Relaxed structures: Fm-3m YH2(111) on Fm-3m Ni(111)

4 cells of YH2(111) on 9 of Ni(111), with [01-1] along [10-1]; the film is strained by +0.2% and +0.2% in the plane and +0.1% along its normal. The learned potential PET-MAD placed the film on the substrate, for up to three pairs of terminations. DFT then relaxed up to 6 Å on each side of the interface, with the rest of the substrate held and the rest of the film rigid, and the same atoms of each slab alone.

The interface (32 H, 54 Ni and 16 Y atoms), relaxed in r2SCAN+rVV10:
102
Lattice="7.3588 0 0 -3.6794 6.3729 0 0 0 35.84" pbc="T T F"
Ni 1.226 0.708 6.806
Ni 3.679 0.708 6.806
Ni 6.132 0.708 6.806
Ni 0 2.832 6.806
Ni 2.453 2.832 6.806
Ni 4.906 2.832 6.806
Ni -1.226 4.957 6.806
Ni 1.227 4.957 6.806
Ni 3.679 4.957 6.806
Ni 0 1.416 8.809
Ni 2.453 1.416 8.809
Ni 4.906 1.416 8.809
Ni -1.226 3.541 8.809
Ni 1.226 3.541 8.809
Ni 3.679 3.541 8.809
Ni -2.453 5.665 8.809
Ni 0 5.665 8.809
Ni 2.453 5.665 8.809
Ni 0 0 10.812
Ni 2.453 0 10.812
Ni 4.906 0 10.812
Ni -1.226 2.124 10.812
Ni 1.226 2.124 10.812
Ni 3.679 2.124 10.812
Ni -2.453 4.249 10.812
Ni 0 4.249 10.812
Ni 2.453 4.249 10.812
Ni 1.224 0.713 12.825
Ni 3.667 0.714 12.794
Ni 6.141 0.713 12.794
Ni 0.004 2.83 12.827
Ni 2.446 2.831 12.827
Ni 4.904 2.841 12.803
Ni 1.225 4.944 12.797
Ni -1.235 4.953 12.804
Ni 3.684 4.953 12.804
Ni 4.904 1.427 14.739
Ni -0.012 5.656 14.746
Ni 2.46 5.656 14.747
Ni 0.006 1.419 14.849
Ni 2.443 1.419 14.848
Ni -1.233 3.543 14.828
Ni 3.683 3.544 14.829
Ni -2.455 5.655 14.827
Ni 1.224 3.53 14.861
Ni 4.903 0.001 16.648
Ni 3.707 2.096 16.783
Ni 6.098 2.096 16.784
Ni 0.003 4.284 16.806
Ni 2.445 4.283 16.806
Ni -1.192 6.357 16.788
Ni 3.64 6.356 16.788
Ni 4.904 4.242 16.899
Ni 1.223 2.114 17.003
H 1.222 2.062 18.611
Y -0.655 3.136 19.223
Y 3.102 3.136 19.222
Y -2.456 6.255 19.217
Y 1.225 6.289 19.211
H -0.496 1.056 19.99
H 2.942 1.056 19.988
H 1.223 4.035 19.997
H 4.902 4.176 19.97
H 3.043 5.247 20.044
H 4.901 2.024 20.056
H -0.599 5.248 20.055
H -0.601 3.098 21.48
H 3.056 3.1 21.479
H -2.453 6.304 21.476
H 1.228 6.291 21.47
Y 3.055 0.987 22.234
Y 6.758 0.986 22.236
Y 1.228 4.154 22.239
Y 4.908 4.167 22.24
H 1.228 2.042 22.91
H 4.907 2.04 22.934
H -0.61 5.23 22.934
H 3.067 5.229 22.933
H 3.069 0.979 24.437
H 6.749 0.979 24.437
H 1.23 4.166 24.437
H 4.909 4.166 24.437
Y 1.231 2.04 25.179
Y 4.91 2.04 25.179
Y -0.609 5.226 25.179
Y 3.071 5.226 25.179
H -0.61 3.103 25.949
H 3.069 3.103 25.949
H -2.45 6.289 25.949
H 1.23 6.289 25.949
H 1.228 2.035 27.467
H 4.908 2.035 27.467
H -0.611 5.221 27.467
H 3.068 5.221 27.467
Y -0.608 3.101 28.143
Y 3.072 3.101 28.143
Y -2.447 6.287 28.143
Y 1.232 6.287 28.143
H 3.066 0.982 29.07
H 6.745 0.982 29.07
H 1.226 4.168 29.07
H 4.906 4.168 29.07

The strained slab of Fm-3m YH2(111) alone (32 H and 16 Y atoms), relaxed in r2SCAN+rVV10:
48
Lattice="7.3588 0 0 -3.6794 6.3729 0 0 0 24" pbc="T T F"
H 1.237 2.041 6.661
H 4.916 2.041 6.661
H -0.603 5.227 6.661
H 3.076 5.227 6.661
Y -0.603 3.103 7.6
Y 3.077 3.103 7.6
Y -2.442 6.289 7.6
Y 1.237 6.289 7.6
H 3.076 0.979 8.217
H 6.756 0.979 8.217
H 1.237 4.165 8.217
H 4.916 4.165 8.217
H -0.603 3.103 9.76
H 3.076 3.103 9.76
H -2.443 6.29 9.76
H 1.236 6.29 9.76
Y 3.076 0.979 10.499
Y 6.755 0.979 10.499
Y 1.236 4.166 10.499
Y 4.916 4.166 10.499
H 1.239 2.04 11.267
H 4.919 2.04 11.267
H -0.601 5.226 11.267
H 3.079 5.226 11.267
H 3.075 0.981 12.746
H 6.755 0.981 12.746
H 1.235 4.167 12.746
H 4.915 4.167 12.746
Y 1.237 2.041 13.488
Y 4.916 2.041 13.488
Y -0.603 5.228 13.488
Y 3.077 5.228 13.488
H -0.604 3.104 14.258
H 3.075 3.104 14.258
H -2.444 6.291 14.258
H 1.235 6.291 14.258
H 1.234 2.036 15.776
H 4.914 2.036 15.776
H -0.605 5.223 15.776
H 3.074 5.223 15.776
Y -0.602 3.103 16.453
Y 3.078 3.103 16.453
Y -2.441 6.289 16.453
Y 1.238 6.289 16.453
H 3.072 0.983 17.379
H 6.751 0.983 17.379
H 1.232 4.17 17.379
H 4.911 4.17 17.379
